Relaxed structures from a DFT study of Si substituting for Co at the asymmetric 61.9° grain boundary (1 -5 5)/(-7 -1 1) (Σ17) in fluorite CoSi2

They can include metastable forms and reference structures, such as a clean host or a free molecule. Learned potentials proposed many of the starting structures, and made any amorphous part.

A form of the boundary (Co70Si164), relaxed in r2SCAN:
234
Lattice="7.5173 0 0.0028 1.8793 13.4211 -0.0073 -5.6094 4.3454 30.0275" pbc="T T T"
Si 3.775 1.309 0.185
Si 7.527 1.314 0.183
Co 1.892 2.62 0.401
Co 5.654 2.638 0.387
Si 3.764 3.943 0.588
Si 7.531 3.958 0.574
Si 3.773 6.575 0.931
Si 7.517 6.563 0.912
Co 1.878 7.88 1.14
Co 5.641 7.895 1.083
Si 7.511 9.221 1.241
Si 3.762 9.209 1.261
Si 7.517 11.886 1.611
Si 3.751 11.83 1.666
Co 1.884 13.178 1.869
Co 5.62 13.165 1.882
Si 1.871 1.069 2.084
Si 5.626 1.064 2.074
Si 1.911 3.666 2.437
Si 5.667 3.679 2.439
Co 3.792 5.008 2.639
Co 7.573 5.005 2.64
Si 5.677 6.311 2.741
Si 1.918 6.303 2.79
Si 1.864 8.946 3.115
Si 5.642 8.966 3.079
Co 7.486 10.316 3.258
Co 3.712 10.211 3.375
Si 1.864 11.607 3.509
Si 5.61 11.589 3.522
Si -0.01 0.787 3.922
Si 3.748 0.778 3.939
Co 1.881 2.125 4.164
Co 5.642 2.111 4.162
Si -0.024 3.437 4.347
Si 3.753 3.427 4.318
Si 3.844 6.028 4.629
Si 0.034 5.997 4.651
Co 5.762 7.396 4.795
Si 7.613 8.688 4.76
Si 3.827 8.641 4.966
Si 7.531 11.324 5.258
Si 3.741 11.355 5.273
Co 1.868 12.627 5.646
Co 5.61 12.584 5.688
Si 7.44 13.936 5.744
Si 3.713 13.964 5.733
Si 1.769 3.198 6.166
Si 5.551 3.217 6.157
Si 1.801 5.843 6.294
Co 3.664 4.5 6.395
Co -0.082 4.533 6.51
Si 5.541 5.816 6.462
Si 6.248 8.258 6.814
Si 2.55 7.979 6.896
Si 0.733 9.489 7.083
Si 4.478 9.781 7.368
Si 6.357 11.259 7.491
Si 2.847 11.532 7.585
Si 4.711 13.079 7.836
Si 1.056 13.219 7.783
Si 5.003 1.639 8.049
Si 1.237 1.632 8.055
Co 4.614 7.583 8.124
Si -0.781 3.473 8.436
Si 2.984 3.459 8.393
Si 0.764 5.475 8.65
Co 0.839 11.107 8.689
Si 4.565 5.4 8.793
Co -0.61 1.4 9.315
Co 3.138 1.353 9.301
Si 2.713 7.17 9.317
Si 6.542 7.185 9.302
Si 0.878 9.026 9.718
Si 4.616 9.071 9.794
Co 2.627 5.019 9.995
Co -1.066 5.024 10.056
Si 2.728 10.827 10.077
Si 6.557 10.896 10.092
Si 1.03 12.738 10.4
Si 4.842 12.743 10.417
Si 3.025 14.55 10.717
Si 6.783 14.558 10.717
Co 2.736 8.742 10.948
Co -0.994 8.788 10.92
Si -0.87 2.952 11.074
Si 2.873 2.951 11.05
Si 0.852 4.792 11.427
Si 4.603 4.807 11.408
Co 2.948 12.434 11.604
Co 6.678 12.476 11.684
Si -1.003 6.616 11.819
Si 2.755 6.588 11.823
Co 4.749 2.718 12.347
Si 0.884 8.496 12.278
Si 4.657 8.474 12.276
Co 1.004 2.69 12.365
Si 2.85 10.336 12.641
Si -0.897 10.355 12.643
Si 1.039 12.184 12.972
Si 4.776 12.188 13.001
Co 4.637 6.344 13.11
Co 0.878 6.358 13.108
Si 2.883 14.012 13.327
Si 6.63 14.047 13.354
Si -0.894 2.43 13.666
Si 2.867 2.437 13.683
Co 0.981 10.086 13.933
Co 4.739 10.071 13.925
Si 0.932 4.261 14.053
Si 4.685 4.258 14.068
Si -0.987 6.089 14.422
Si 2.772 6.083 14.422
Co 1.002 13.759 14.636
Co 4.748 13.767 14.659
Si 0.941 7.946 14.797
Si 4.696 7.936 14.799
Si -0.909 9.83 15.224
Si 2.846 9.82 15.226
Co -0.961 3.999 15.364
Co 2.785 4.007 15.387
Si 1.015 11.684 15.601
Si 4.774 11.677 15.601
Si -0.898 13.508 15.955
Si 2.855 13.506 15.97
Co -0.952 7.695 16.098
Co 2.806 7.681 16.09
Si 0.92 15.33 16.34
Si 4.681 15.336 16.357
Si -2.843 3.72 16.669
Si 0.904 3.754 16.696
Co -0.849 11.423 16.913
Co 2.909 11.408 16.916
Si -0.989 5.579 17.022
Si 2.748 5.583 17.051
Si 0.937 7.43 17.382
Si 4.685 7.412 17.381
Si -0.87 9.292 17.747
Si 2.903 9.27 17.745
Co -0.962 15.048 17.676
Co 2.783 15.077 17.658
Si 1.032 11.178 18.2
Si 4.79 11.151 18.204
Co -2.891 5.29 18.339
Co 0.839 5.332 18.419
Si -0.816 12.96 18.615
Si 2.935 12.975 18.596
Si 4.657 14.815 18.95
Si 0.914 14.815 18.973
Co 1.051 9.024 19.075
Co 4.781 8.979 19.103
Si -2.996 3.208 19.306
Si 0.763 3.217 19.306
Si -1.055 5.024 19.606
Si 2.757 5.028 19.623
Si -2.77 6.871 19.931
Si 1.059 6.939 19.946
Co 1.16 12.747 20.028
Co 4.853 12.742 19.967
Si -0.829 8.695 20.229
Si 2.909 8.741 20.305
Si -2.755 10.582 20.721
Si 1.074 10.597 20.706
Co 0.65 16.413 20.723
Co 4.397 16.366 20.708
Si -0.778 12.366 21.23
Co 2.948 6.659 21.334
Si 3.023 12.291 21.373
Si 0.803 14.307 21.63
Si 4.568 14.294 21.587
Co -0.827 10.184 21.899
Si -1.216 16.128 21.974
Si 2.55 16.134 21.968
Si 2.731 4.548 22.241
Si -0.924 4.687 22.187
Si 0.94 6.234 22.438
Si -2.57 6.507 22.532
Si -0.691 7.985 22.655
Si 3.054 8.277 22.94
Si 1.237 9.788 23.127
Si -2.461 9.508 23.209
Co 3.869 13.234 23.513
Si -1.753 11.951 23.562
Co 0.124 13.266 23.629
Si 1.986 11.923 23.729
Si -1.764 14.55 23.866
Si 2.018 14.568 23.857
Si -3.653 3.831 24.279
Si 0.074 3.802 24.29
Co -1.823 5.182 24.335
Co 1.919 5.14 24.377
Si 0.046 6.412 24.75
Si -3.743 6.442 24.765
Si -0.039 9.125 25.057
Co -1.974 10.371 25.228
Si -3.826 9.078 25.263
Si -0.057 11.739 25.395
Si 3.753 11.769 25.372
Si 0.034 14.339 25.705
Si 3.811 14.33 25.676
Co 1.907 15.641 25.859
Co -1.855 15.655 25.862
Si 0.039 16.989 26.085
Si 3.797 16.98 26.101
Si -1.823 6.177 26.501
Si 1.923 6.159 26.514
Co 0.075 7.555 26.648
Co -3.698 7.45 26.765
Si -1.854 8.8 26.945
Si 1.924 8.82 26.908
Si 1.869 11.464 27.233
Si -1.89 11.456 27.282
Co -3.786 12.761 27.383
Co -0.004 12.759 27.384
Si -1.88 14.088 27.584
Si 1.876 14.101 27.586
Si -1.839 16.702 27.949
Si 1.916 16.697 27.939
Co -1.833 4.601 28.141
Co 1.903 4.589 28.154
Si -3.73 5.88 28.413
Si 0.036 5.937 28.358
Si -3.724 8.546 28.782
Si 0.025 8.558 28.762
Co -1.854 9.871 28.941
Co 1.909 9.887 28.884
Si -3.73 11.203 29.111
Si 0.015 11.192 29.092
Si -3.743 13.809 29.449
Si 0.023 13.823 29.435
Co -1.867 15.129 29.636
Co 1.895 15.146 29.622
Si -3.739 16.452 29.84
Si 0.012 16.457 29.838
